Relaxed structures: R-3m Bi2Se3(0001) on Fd-3m Ge(111)

1 cell of Bi2Se3(0001) on 1 of Ge(111), with [11-20] along [10-1]; the film is strained by −3.5% and −3.5% in the plane and +3.4% along its normal. The learned potential PET-MAD placed the film on the substrate, for up to three pairs of terminations. DFT then relaxed up to 6 Å on each side of the interface, with the rest of the substrate held and the rest of the film rigid, and the same atoms of each slab alone.

The strained slab of R-3m Bi2Se3(0001) alone (6 Bi and 9 Se atoms), relaxed in r2SCAN+rVV10:
15
Lattice="4.0008 0 0 -2.0004 3.4648 0 0 0 40.96" pbc="T T F"
Se -0.01 2.298 6.817
Bi 1.991 1.143 8.436
Se 1.996 3.45 10.432
Bi -0.006 2.295 12.414
Se 1.994 1.14 14.045
Se 1.993 3.451 16.853
Bi -0.007 2.296 18.484
Se 1.993 1.14 20.484
Bi 1.994 3.45 22.483
Se -0.007 2.295 24.114
Se 1.993 1.141 26.922
Bi 1.994 3.451 28.552
Se -0.002 2.298 30.535
Bi 2 1.146 32.527
Se 2.001 3.456 34.143
